Relaxed structures from a DFT study of InMe3 adsorbed on bare RuAl(110)

They can include metastable forms and reference structures, such as a clean host or a free molecule. Learned potentials proposed many of the starting structures, and made any amorphous part.

A slab (Al32C3H9InRu32), relaxed in r2SCAN+rVV10 with the first 32 atoms held:
77
Lattice="11.9071 0 0 -5.9535 8.4196 0 0 0 27" pbc="T T F"
Al 1.488 0 5
Al 4.465 0 5
Al 7.442 0 5
Al 10.419 0 5
Ru 0 2.105 5
Ru 2.977 2.105 5
Ru 5.954 2.105 5
Ru 8.93 2.105 5
Al -1.488 4.21 5
Al 1.488 4.21 5
Al 4.465 4.21 5
Al 7.442 4.21 5
Ru -2.977 6.315 5
Ru 0 6.315 5
Ru 2.977 6.315 5
Ru 5.954 6.315 5
Ru 0 0 7.105
Ru 2.977 0 7.105
Ru 5.954 0 7.105
Ru 8.93 0 7.105
Al -1.488 2.105 7.105
Al 1.488 2.105 7.105
Al 4.465 2.105 7.105
Al 7.442 2.105 7.105
Ru -2.977 4.21 7.105
Ru 0 4.21 7.105
Ru 2.977 4.21 7.105
Ru 5.954 4.21 7.105
Al -4.465 6.315 7.105
Al -1.488 6.315 7.105
Al 1.488 6.315 7.105
Al 4.465 6.315 7.105
Al 1.483 0.001 9.224
Al 4.465 0 9.211
Al 7.448 0 9.224
Al 10.418 0 9.226
Ru -0.01 2.097 9.199
Ru 2.981 2.096 9.186
Ru 5.949 2.094 9.185
Ru 8.939 2.096 9.199
Al -1.489 4.218 9.172
Al 1.489 4.21 9.181
Al 4.466 4.202 9.172
Al 7.442 4.21 9.181
Ru -2.972 6.325 9.185
Ru -0.004 6.324 9.186
Ru 2.987 6.323 9.199
Ru 5.944 6.324 9.2
Al 1.488 2.172 11.237
Al 7.44 2.171 11.238
Al 1.49 6.248 11.237
Al 7.444 6.249 11.238
Al 4.467 2.044 11.298
Al 10.418 2.069 11.282
Ru -2.941 4.218 11.267
Ru -0.036 4.219 11.266
Ru 3.013 4.202 11.266
Ru 5.918 4.203 11.267
Al -1.49 6.376 11.298
Al 4.465 6.352 11.284
Ru 2.916 0.001 11.351
Ru 6.014 0 11.351
Ru 0.099 0 11.499
Ru 8.832 0.001 11.502
C 1.516 0.009 13.206
H 2.698 0.02 13.172
H 0.276 8.398 13.171
C 1.458 8.408 13.207
In 10.42 0.011 13.592
H 1.36 0.889 13.836
H 7.56 0.87 13.836
H -4.587 7.545 13.833
H 1.614 7.526 13.833
C 10.446 0.029 15.738
H 10.883 0.964 16.089
H 5.093 7.617 16.105
H 3.479 8.359 16.126

A slab (Al32C3H9InRu32), relaxed in r2SCAN+rVV10 with the first 32 atoms held:
77
Lattice="11.9071 0 0 -5.9535 8.4196 0 0 0 27" pbc="T T F"
Al 1.488 0 5
Al 4.465 0 5
Al 7.442 0 5
Al 10.419 0 5
Ru 0 2.105 5
Ru 2.977 2.105 5
Ru 5.954 2.105 5
Ru 8.93 2.105 5
Al -1.488 4.21 5
Al 1.488 4.21 5
Al 4.465 4.21 5
Al 7.442 4.21 5
Ru -2.977 6.315 5
Ru 0 6.315 5
Ru 2.977 6.315 5
Ru 5.954 6.315 5
Ru 0 0 7.105
Ru 2.977 0 7.105
Ru 5.954 0 7.105
Ru 8.93 0 7.105
Al -1.488 2.105 7.105
Al 1.488 2.105 7.105
Al 4.465 2.105 7.105
Al 7.442 2.105 7.105
Ru -2.977 4.21 7.105
Ru 0 4.21 7.105
Ru 2.977 4.21 7.105
Ru 5.954 4.21 7.105
Al -4.465 6.315 7.105
Al -1.488 6.315 7.105
Al 1.488 6.315 7.105
Al 4.465 6.315 7.105
Al 1.496 0.007 9.19
Al 10.423 0.002 9.163
Ru -0.005 2.101 9.207
Ru 2.98 2.103 9.191
Ru 5.968 2.1 9.202
Ru 8.921 2.112 9.206
Al -1.499 4.206 9.189
Al 1.485 4.199 9.19
Al 4.479 4.207 9.182
Al 7.439 4.226 9.223
Ru -2.979 6.324 9.178
Ru 0.004 6.313 9.187
Ru 2.977 6.301 9.19
Ru 5.951 6.321 9.182
Al -1.486 8.416 9.23
Al 1.48 8.41 9.207
Al 4.486 2.145 11.248
Al -1.511 6.25 11.229
Al -4.465 6.383 11.241
Ru -0.014 0.03 11.257
Al 1.517 2.109 11.314
Al 7.431 2.053 11.29
Al 10.371 2.1 11.334
Ru -0.014 4.186 11.271
Ru 3.005 4.22 11.263
Al 1.463 6.288 11.252
Al 4.498 6.325 11.288
Ru 2.994 8.381 11.29
Ru 5.966 4.226 11.371
Ru 8.891 4.219 11.36
Ru -2.939 8.416 11.371
Ru -0.097 8.394 11.47
C 7.421 3.633 12.987
H 3.322 0.19 13.194
C 4.496 0.252 13.181
H 6.553 4.23 13.378
H 8.325 4.194 13.355
In 1.722 8.254 13.528
H 7.412 2.69 13.553
H 4.642 1.182 13.74
H -1.23 7.844 13.86
C 1.385 8.166 15.654
H 6.563 0.463 15.928
H 1.052 7.163 15.921
H 2.301 8.397 16.194

A slab (Al32C3H9InRu32), relaxed in r2SCAN+rVV10 with the first 32 atoms held:
77
Lattice="11.9071 0 0 -5.9535 8.4196 0 0 0 27" pbc="T T F"
Al 1.488 0 5
Al 4.465 0 5
Al 7.442 0 5
Al 10.419 0 5
Ru 0 2.105 5
Ru 2.977 2.105 5
Ru 5.954 2.105 5
Ru 8.93 2.105 5
Al -1.488 4.21 5
Al 1.488 4.21 5
Al 4.465 4.21 5
Al 7.442 4.21 5
Ru -2.977 6.315 5
Ru 0 6.315 5
Ru 2.977 6.315 5
Ru 5.954 6.315 5
Ru 0 0 7.105
Ru 2.977 0 7.105
Ru 5.954 0 7.105
Ru 8.93 0 7.105
Al -1.488 2.105 7.105
Al 1.488 2.105 7.105
Al 4.465 2.105 7.105
Al 7.442 2.105 7.105
Ru -2.977 4.21 7.105
Ru 0 4.21 7.105
Ru 2.977 4.21 7.105
Ru 5.954 4.21 7.105
Al -4.465 6.315 7.105
Al -1.488 6.315 7.105
Al 1.488 6.315 7.105
Al 4.465 6.315 7.105
Al 7.444 0.003 9.187
Ru -0.005 2.107 9.188
Ru 2.981 2.106 9.187
Ru 5.958 2.105 9.185
Ru 8.926 2.107 9.185
Al -1.482 4.211 9.194
Al 1.487 4.201 9.226
Al 4.46 4.21 9.197
Al 7.442 4.21 9.199
Ru -2.974 6.312 9.19
Ru 0.005 6.312 9.191
Ru 2.971 6.311 9.191
Ru 5.95 6.312 9.191
Al -4.466 8.415 9.229
Al -1.491 8.417 9.176
Al 4.468 8.416 9.177
Al 1.487 2.069 11.227
Ru 5.933 0.026 11.27
Ru 8.952 0.028 11.272
Al -1.466 2.136 11.271
Al 4.445 2.135 11.272
Al 7.442 2.113 11.29
Ru -2.959 4.197 11.284
Ru 5.94 4.199 11.287
Al -1.48 6.304 11.27
Al 4.454 6.301 11.27
Al 7.441 6.296 11.266
Al 1.489 6.375 11.271
Ru -2.933 8.415 11.34
Ru 5.908 8.415 11.346
Ru 0.023 4.224 11.376
Ru 2.949 4.216 11.377
C 1.486 4.891 12.988
H 0.606 4.323 13.393
H 2.384 4.329 13.37
H 1.491 5.849 13.522
In -4.46 8.386 13.593
H 4.226 0.008 14.233
H 10.663 0.087 14.219
C 11.575 0 14.803
C -2.643 8.336 14.813
H -2.647 7.382 15.343
H 5.606 7.489 15.373
H 3.241 0.737 15.529
H -0.247 0.849 15.485

A slab (Al32C3H9InRu32), relaxed in r2SCAN+rVV10 with the first 32 atoms held:
77
Lattice="11.9071 0 0 -5.9535 8.4196 0 0 0 27" pbc="T T F"
Al 1.488 0 5
Al 4.465 0 5
Al 7.442 0 5
Al 10.419 0 5
Ru 0 2.105 5
Ru 2.977 2.105 5
Ru 5.954 2.105 5
Ru 8.93 2.105 5
Al -1.488 4.21 5
Al 1.488 4.21 5
Al 4.465 4.21 5
Al 7.442 4.21 5
Ru -2.977 6.315 5
Ru 0 6.315 5
Ru 2.977 6.315 5
Ru 5.954 6.315 5
Ru 0 0 7.105
Ru 2.977 0 7.105
Ru 5.954 0 7.105
Ru 8.93 0 7.105
Al -1.488 2.105 7.105
Al 1.488 2.105 7.105
Al 4.465 2.105 7.105
Al 7.442 2.105 7.105
Ru -2.977 4.21 7.105
Ru 0 4.21 7.105
Ru 2.977 4.21 7.105
Ru 5.954 4.21 7.105
Al -4.465 6.315 7.105
Al -1.488 6.315 7.105
Al 1.488 6.315 7.105
Al 4.465 6.315 7.105
Ru 5.99 6.313 9.15
Al 1.498 0.013 9.19
Al 4.453 0.009 9.185
Ru -0.007 2.105 9.191
Ru 2.979 2.126 9.202
Ru 5.948 2.106 9.194
Ru 8.935 2.084 9.202
Al -1.501 4.204 9.187
Al 1.501 4.214 9.228
Al 4.452 4.216 9.221
Al 7.456 4.196 9.189
Ru -2.973 6.317 9.18
Ru -0.015 6.316 9.176
Ru 2.964 6.315 9.197
Al 1.502 8.416 9.229
Al 4.454 8.413 9.221
Al 4.551 6.306 11.093
Al 1.491 2.124 11.247
Al 1.411 6.324 11.232
Ru 0.036 0.009 11.284
Ru 2.975 0.006 11.296
Ru 5.893 0.024 11.264
Al 7.455 2.082 11.251
Al 10.398 2.056 11.291
Al 4.432 2.158 11.295
Ru -0.052 4.197 11.266
Ru 5.993 4.189 11.277
Ru 8.931 4.204 11.297
Al -4.444 6.311 11.265
Al -1.504 6.316 11.282
Ru 2.948 4.293 11.51
Ru 2.961 8.337 11.506
H 8.345 0.753 13.297
H 2.363 3.473 13.297
In 3.659 6.318 13.617
C 2.54 4.379 13.93
C 2.547 8.262 13.928
H 1.557 4.646 14.315
H 1.558 8.007 14.304
H 6.059 5.429 14.605
H 6.066 7.204 14.587
H 9.149 0.205 14.729
H 3.189 4.003 14.724
C 5.471 6.321 14.826
H 5.218 6.334 15.887

A slab (Al32C3H9InRu32), relaxed in r2SCAN+rVV10 with the first 32 atoms held:
77
Lattice="11.9071 0 0 -5.9535 8.4196 0 0 0 27" pbc="T T F"
Al 1.488 0 5
Al 4.465 0 5
Al 7.442 0 5
Al 10.419 0 5
Ru 0 2.105 5
Ru 2.977 2.105 5
Ru 5.954 2.105 5
Ru 8.93 2.105 5
Al -1.488 4.21 5
Al 1.488 4.21 5
Al 4.465 4.21 5
Al 7.442 4.21 5
Ru -2.977 6.315 5
Ru 0 6.315 5
Ru 2.977 6.315 5
Ru 5.954 6.315 5
Ru 0 0 7.105
Ru 2.977 0 7.105
Ru 5.954 0 7.105
Ru 8.93 0 7.105
Al -1.488 2.105 7.105
Al 1.488 2.105 7.105
Al 4.465 2.105 7.105
Al 7.442 2.105 7.105
Ru -2.977 4.21 7.105
Ru 0 4.21 7.105
Ru 2.977 4.21 7.105
Ru 5.954 4.21 7.105
Al -4.465 6.315 7.105
Al -1.488 6.315 7.105
Al 1.488 6.315 7.105
Al 4.465 6.315 7.105
Ru 5.99 6.313 9.15
Al 1.498 0.013 9.19
Al 4.453 0.009 9.185
Ru -0.007 2.105 9.191
Ru 2.979 2.125 9.202
Ru 5.948 2.106 9.194
Ru 8.935 2.084 9.202
Al -1.501 4.204 9.187
Al 1.501 4.214 9.228
Al 4.452 4.215 9.221
Al 7.456 4.196 9.189
Ru -2.973 6.317 9.18
Ru -0.015 6.316 9.176
Ru 2.964 6.315 9.197
Al 1.502 8.416 9.229
Al 4.454 8.413 9.221
Al 4.551 6.306 11.093
Al 1.49 2.124 11.247
Al 1.411 6.324 11.232
Ru 0.037 0.009 11.284
Ru 2.975 0.006 11.296
Ru 5.893 0.023 11.264
Al 7.455 2.082 11.251
Al 10.398 2.056 11.291
Al 4.432 2.158 11.295
Ru -0.053 4.197 11.266
Ru 5.993 4.189 11.278
Ru 8.932 4.204 11.297
Al -4.444 6.311 11.265
Al -1.504 6.316 11.282
Ru 2.948 4.293 11.51
Ru 2.962 8.337 11.506
H 8.352 0.755 13.3
H 2.363 3.471 13.297
In 3.66 6.316 13.618
C 2.541 4.377 13.93
C 2.549 8.262 13.928
H 1.558 4.643 14.316
H 1.559 8.008 14.302
H 6.06 5.428 14.601
H 6.059 7.203 14.605
H 9.15 0.2 14.731
H 3.189 4.001 14.724
C 5.468 6.314 14.831
H 5.211 6.312 15.892

A slab (Al32C3H9InRu32), relaxed in r2SCAN+rVV10 with the first 32 atoms held:
77
Lattice="11.9071 0 0 -5.9535 8.4196 0 0 0 27" pbc="T T F"
Al 1.488 0 5
Al 4.465 0 5
Al 7.442 0 5
Al 10.419 0 5
Ru 0 2.105 5
Ru 2.977 2.105 5
Ru 5.954 2.105 5
Ru 8.93 2.105 5
Al -1.488 4.21 5
Al 1.488 4.21 5
Al 4.465 4.21 5
Al 7.442 4.21 5
Ru -2.977 6.315 5
Ru 0 6.315 5
Ru 2.977 6.315 5
Ru 5.954 6.315 5
Ru 0 0 7.105
Ru 2.977 0 7.105
Ru 5.954 0 7.105
Ru 8.93 0 7.105
Al -1.488 2.105 7.105
Al 1.488 2.105 7.105
Al 4.465 2.105 7.105
Al 7.442 2.105 7.105
Ru -2.977 4.21 7.105
Ru 0 4.21 7.105
Ru 2.977 4.21 7.105
Ru 5.954 4.21 7.105
Al -4.465 6.315 7.105
Al -1.488 6.315 7.105
Al 1.488 6.315 7.105
Al 4.465 6.315 7.105
Al 7.43 0.004 9.143
Al 4.467 0.002 9.218
Al 10.416 0 9.236
Ru -0.002 2.102 9.186
Ru 2.978 2.103 9.179
Ru 5.955 2.107 9.184
Ru 8.929 2.114 9.19
Al -1.476 4.21 9.184
Al 1.485 4.201 9.223
Al 4.458 4.211 9.185
Al 7.438 4.214 9.2
Ru -2.968 6.311 9.201
Ru 0.003 6.315 9.202
Ru 2.968 6.313 9.205
Ru 5.95 6.312 9.206
Al -4.451 8.408 9.158
Al -1.461 2.073 11.245
Al 1.515 2.09 11.245
Al 4.45 2.121 11.237
Ru 8.797 0.056 11.32
Al 7.405 2.185 11.292
Ru -2.933 4.185 11.274
Ru 5.906 4.226 11.282
Al -1.466 6.295 11.274
Al 1.482 6.318 11.288
Al 7.466 6.251 11.315
Al 4.431 6.357 11.274
Ru -5.845 8.408 11.32
Ru 5.994 0.024 11.355
Ru 0.008 4.19 11.368
Ru 2.973 4.197 11.36
Ru -2.984 8.412 11.361
C 1.468 4.871 12.972
C -1.436 7.788 12.953
H 2.395 4.325 13.32
H -2.358 8.326 13.32
H 0.62 4.272 13.395
H -0.596 8.385 13.386
In 4.398 8.416 13.434
H 1.473 5.827 13.516
H -1.431 6.821 13.477
C 10.553 0.044 15.578
H 11.498 0.518 15.838
H 9.724 0.604 16.01
H 4.588 7.443 15.958

The free adsorbate (C3H9In), relaxed in r2SCAN+rVV10:
13
C3H9In
In -0.015 0.001 0.004
C -1.052 1.888 -0.257
H -0.826 2.288 -1.248
H -0.714 2.62 0.477
H -2.132 1.771 -0.175
C 2.096 -0.002 0.501
H 2.591 0.904 0.153
H 2.601 -0.871 0.079
H 2.207 -0.048 1.587
C -1.059 -1.885 -0.238
H -2.137 -1.766 -0.141
H -0.849 -2.286 -1.232
H -0.712 -2.616 0.492

A slab (Al32C3H9InRu32), relaxed in rev-vdW-DF2 with the first 32 atoms held:
77
Lattice="11.9714 0 0 -5.9857 8.465 0 0 0 27.1458" pbc="T T F"
Al 1.496 0 5.027
Al 4.489 0 5.027
Al 7.482 0 5.027
Al 10.475 0 5.027
Ru 0 2.116 5.027
Ru 2.993 2.116 5.027
Ru 5.986 2.116 5.027
Ru 8.978 2.116 5.027
Al -1.496 4.233 5.027
Al 1.496 4.233 5.027
Al 4.489 4.233 5.027
Al 7.482 4.233 5.027
Ru -2.993 6.349 5.027
Ru 0 6.349 5.027
Ru 2.993 6.349 5.027
Ru 5.986 6.349 5.027
Ru 0 0 7.143
Ru 2.993 0 7.143
Ru 5.986 0 7.143
Ru 8.978 0 7.143
Al -1.496 2.116 7.143
Al 1.496 2.116 7.143
Al 4.489 2.116 7.143
Al 7.482 2.116 7.143
Ru -2.993 4.233 7.143
Ru 0 4.233 7.143
Ru 2.993 4.233 7.143
Ru 5.986 4.233 7.143
Al -4.489 6.349 7.143
Al -1.496 6.349 7.143
Al 1.496 6.349 7.143
Al 4.489 6.349 7.143
Al 1.505 0.014 9.23
Al 4.477 0.009 9.223
Ru -0.007 2.118 9.238
Ru 5.979 2.117 9.242
Al -1.508 4.227 9.226
Al 7.494 4.219 9.228
Ru 2.98 6.349 9.247
Ru 6.024 6.348 9.197
Ru -2.99 6.351 9.229
Ru -0.016 6.35 9.225
Ru 2.996 2.138 9.252
Ru 8.983 2.095 9.252
Al 1.511 4.237 9.274
Al 4.473 4.239 9.268
Al 1.512 8.461 9.275
Al 4.476 8.459 9.269
Al 4.581 6.34 11.166
Ru 0.042 0.013 11.327
Ru 2.994 0.009 11.332
Ru 5.917 0.022 11.307
Al 1.498 2.138 11.326
Al 7.491 2.089 11.331
Ru -0.059 4.218 11.311
Ru 6.033 4.211 11.32
Ru 8.979 4.224 11.333
Al -4.467 6.348 11.35
Al 1.413 6.357 11.309
Al 10.453 2.066 11.373
Al 4.459 2.174 11.378
Al -1.515 6.348 11.366
Ru 2.978 8.38 11.547
Ru 2.963 4.319 11.55
H 8.41 0.754 13.345
H 2.389 3.497 13.342
In 3.675 6.351 13.71
C 2.554 4.398 14.002
C 2.568 8.313 14.002
H 1.559 4.656 14.382
H 1.567 8.069 14.375
H 6.109 7.237 14.649
H 6.096 5.446 14.661
H 9.204 0.225 14.805
H 3.2 4.005 14.801
C 5.516 6.347 14.898
H 5.268 6.356 15.969

A slab (Al32C3H9InRu32), relaxed in vdW-DF2 with the first 32 atoms held:
77
Lattice="12.2309 0 0 -6.1155 8.6486 0 0 0 27.7344" pbc="T T F"
Al 1.528 0 5.136
Al 4.586 0 5.136
Al 7.644 0 5.136
Al 10.702 0 5.136
Ru 0 2.162 5.136
Ru 3.058 2.162 5.136
Ru 6.116 2.162 5.136
Ru 9.173 2.162 5.136
Al -1.529 4.324 5.136
Al 1.529 4.324 5.136
Al 4.586 4.324 5.136
Al 7.644 4.324 5.136
Ru -3.058 6.487 5.136
Ru 0 6.487 5.136
Ru 3.058 6.487 5.136
Ru 6.116 6.487 5.136
Ru 0 0 7.298
Ru 3.058 0 7.298
Ru 6.116 0 7.298
Ru 9.173 0 7.298
Al -1.528 2.162 7.298
Al 1.529 2.162 7.298
Al 4.586 2.162 7.298
Al 7.644 2.162 7.298
Ru -3.058 4.324 7.298
Ru 0 4.324 7.298
Ru 3.058 4.324 7.298
Ru 6.116 4.324 7.298
Al -4.586 6.487 7.298
Al -1.528 6.487 7.298
Al 1.529 6.487 7.298
Al 4.586 6.487 7.298
Al 7.643 0.001 9.425
Al 10.708 0 9.429
Ru 3.059 2.15 9.43
Ru -0.007 2.15 9.436
Ru 6.114 2.157 9.442
Ru 9.172 2.165 9.44
Al -1.529 4.33 9.421
Al 1.531 4.325 9.428
Al 4.586 4.317 9.423
Al 7.643 4.323 9.428
Ru -3.055 6.497 9.429
Ru 0.001 6.492 9.442
Ru 3.057 6.484 9.442
Ru 6.107 6.498 9.435
Al 1.517 -0.001 9.495
Al 4.578 0 9.461
Al 1.523 2.24 11.54
Al 7.639 6.408 11.537
Ru 6.151 0 11.577
Ru 9.234 0.007 11.603
Al 4.568 2.119 11.622
Al 7.663 2.148 11.63
Al -1.494 2.159 11.588
Ru -3.037 4.314 11.563
Ru 3.08 4.337 11.569
Ru 6.097 4.296 11.567
Ru -0.011 4.358 11.561
Al -1.547 6.528 11.624
Al 1.551 6.508 11.63
Al 4.619 6.5 11.588
Ru -3.109 8.646 11.651
Ru 0.086 0.002 11.831
C -4.776 8.647 13.7
H -3.648 8.633 13.682
In 10.297 0.076 14.242
H 1.101 0.893 14.279
H -5.038 7.757 14.276
H -0.955 2.604 14.966
H 4.941 6.147 15.031
H 3.171 6.276 15.145
H 9.515 2.579 15.21
C 10.442 2.026 15.367
C 4.115 6.773 15.374
H 10.59 1.842 16.431
H 4.196 6.951 16.445

A slab (Al32C3H9InRu32), relaxed in rev-vdW-DF2 with the first 32 atoms held:
77
Lattice="11.9714 0 0 -5.9857 8.465 0 0 0 27.1458" pbc="T T F"
Al 1.496 0 5.027
Al 4.489 0 5.027
Al 7.482 0 5.027
Al 10.475 0 5.027
Ru 0 2.116 5.027
Ru 2.993 2.116 5.027
Ru 5.986 2.116 5.027
Ru 8.978 2.116 5.027
Al -1.496 4.233 5.027
Al 1.496 4.233 5.027
Al 4.489 4.233 5.027
Al 7.482 4.233 5.027
Ru -2.993 6.349 5.027
Ru 0 6.349 5.027
Ru 2.993 6.349 5.027
Ru 5.986 6.349 5.027
Ru 0 0 7.143
Ru 2.993 0 7.143
Ru 5.986 0 7.143
Ru 8.978 0 7.143
Al -1.496 2.116 7.143
Al 1.496 2.116 7.143
Al 4.489 2.116 7.143
Al 7.482 2.116 7.143
Ru -2.993 4.233 7.143
Ru 0 4.233 7.143
Ru 2.993 4.233 7.143
Ru 5.986 4.233 7.143
Al -4.489 6.349 7.143
Al -1.496 6.349 7.143
Al 1.496 6.349 7.143
Al 4.489 6.349 7.143
Al 7.469 0.006 9.197
Ru -0.003 2.112 9.232
Ru 2.995 2.113 9.226
Ru 5.989 2.12 9.233
Ru 8.976 2.125 9.237
Al -1.481 4.232 9.23
Al 4.479 4.233 9.231
Al 7.479 4.238 9.241
Ru -2.984 6.347 9.247
Ru 0.004 6.35 9.244
Ru 2.983 6.346 9.25
Al -4.474 8.455 9.214
Al 4.493 0.004 9.266
Al 10.469 0 9.278
Al 1.493 4.222 9.268
Ru 5.982 6.347 9.252
Al -1.472 2.1 11.317
Al 1.52 2.089 11.322
Al 4.476 2.143 11.313
Ru -2.956 4.219 11.312
Ru 5.95 4.252 11.322
Al -1.466 6.321 11.341
Al 4.453 6.377 11.346
Ru 6.013 0.023 11.405
Ru 8.866 0.052 11.371
Al 7.453 2.185 11.378
Ru 0.016 4.213 11.414
Ru 2.981 4.22 11.405
Al 7.506 6.303 11.398
Al 1.492 6.368 11.36
Ru -5.902 8.452 11.358
Ru -2.984 8.462 11.407
C 1.479 4.885 13.036
C -1.439 7.851 13.023
H 2.408 4.331 13.389
H -2.399 8.37 13.361
H 5.358 0.006 13.488
In 10.364 0.001 13.525
H 0.619 4.282 13.451
H 1.483 5.844 13.591
H -1.434 6.877 13.552
C 10.769 0.042 15.66
H -0.442 0.808 15.855
H 5.164 7.523 15.961
H 9.85 0.274 16.211

A slab (Al32C3H9InRu32), relaxed in vdW-DF2 with the first 32 atoms held:
77
Lattice="12.2309 0 0 -6.1155 8.6486 0 0 0 27.7344" pbc="T T F"
Al 1.528 0 5.136
Al 4.586 0 5.136
Al 7.644 0 5.136
Al 10.702 0 5.136
Ru 0 2.162 5.136
Ru 3.058 2.162 5.136
Ru 6.116 2.162 5.136
Ru 9.173 2.162 5.136
Al -1.529 4.324 5.136
Al 1.529 4.324 5.136
Al 4.586 4.324 5.136
Al 7.644 4.324 5.136
Ru -3.058 6.487 5.136
Ru 0 6.487 5.136
Ru 3.058 6.487 5.136
Ru 6.116 6.487 5.136
Ru 0 0 7.298
Ru 3.058 0 7.298
Ru 6.116 0 7.298
Ru 9.173 0 7.298
Al -1.528 2.162 7.298
Al 1.529 2.162 7.298
Al 4.586 2.162 7.298
Al 7.644 2.162 7.298
Ru -3.058 4.324 7.298
Ru 0 4.324 7.298
Ru 3.058 4.324 7.298
Ru 6.116 4.324 7.298
Al -4.586 6.487 7.298
Al -1.528 6.487 7.298
Al 1.529 6.487 7.298
Al 4.586 6.487 7.298
Al 7.647 0.007 9.382
Ru -0.005 2.154 9.433
Ru 3.061 2.153 9.418
Ru 6.125 2.159 9.434
Ru 9.165 2.174 9.434
Al -1.512 4.325 9.432
Al 4.574 4.323 9.436
Al 7.641 4.336 9.432
Ru -3.055 6.492 9.428
Ru 0.019 6.494 9.445
Ru 3.045 6.479 9.449
Ru 6.11 6.494 9.445
Al -4.569 8.643 9.448
Al 4.602 0.001 9.482
Al 10.682 0.002 9.468
Al 1.524 4.305 9.468
Al 4.581 2.226 11.527
Al -1.5 6.424 11.529
Ru 9.034 0.039 11.639
Al 1.543 2.087 11.565
Al -1.529 2.166 11.554
Al 7.619 2.224 11.612
Ru -3.046 4.332 11.561
Ru 3.025 4.29 11.639
Ru 6.106 4.354 11.567
Al -4.564 6.495 11.634
Al 1.522 6.5 11.626
Al 4.533 6.486 11.58
Ru -3.003 8.642 11.64
Ru 6.118 8.629 11.605
Ru 6.101 0.013 11.743
Ru 0.026 4.291 11.652
C 1.491 5.048 13.449
C -1.174 8.486 13.633
H -2.288 8.572 13.71
H 2.404 4.524 13.792
H 0.64 4.475 13.858
H 1.486 6.027 13.939
In 4.261 8.647 13.918
H -0.918 7.553 14.141
H 5.339 0.684 14.198
H -0.03 0.564 15.924
C 11.239 0.055 15.981
H 5.26 7.679 16.325
H 10.563 0.59 16.646
